Relaxed crystal structures

CeRhIn (P-62m), relaxed in r2SCAN:
{"group": "P-62m", "cell": {"a": 7.59, "c": 4.025}, "sites": [["Ce", "3f", 0.4135, 0, 0], ["Rh", "1a", 0, 0, 0], ["Rh", "2d", "1/3", "2/3", 0.5], ["In", "3g", 0.7523, 0, 0.5]]}

DyCdIn (P-62m), relaxed in r2SCAN:
{"group": "P-62m", "cell": {"a": 7.456, "c": 4.61}, "sites": [["Dy", "3f", 0.4348, 0, 0], ["Cd", "3g", 0.754, 0, 0.5], ["In", "1a", 0, 0, 0], ["In", "2d", "1/3", "2/3", 0.5]]}

SmNiIn (P-62m), relaxed in r2SCAN:
{"group": "P-62m", "cell": {"a": 7.444, "c": 3.89}, "sites": [["Sm", "3f", 0.4142, 0, 0], ["Ni", "1a", 0, 0, 0], ["Ni", "2d", "1/3", "2/3", 0.5], ["In", "3g", 0.7519, 0, 0.5]]}
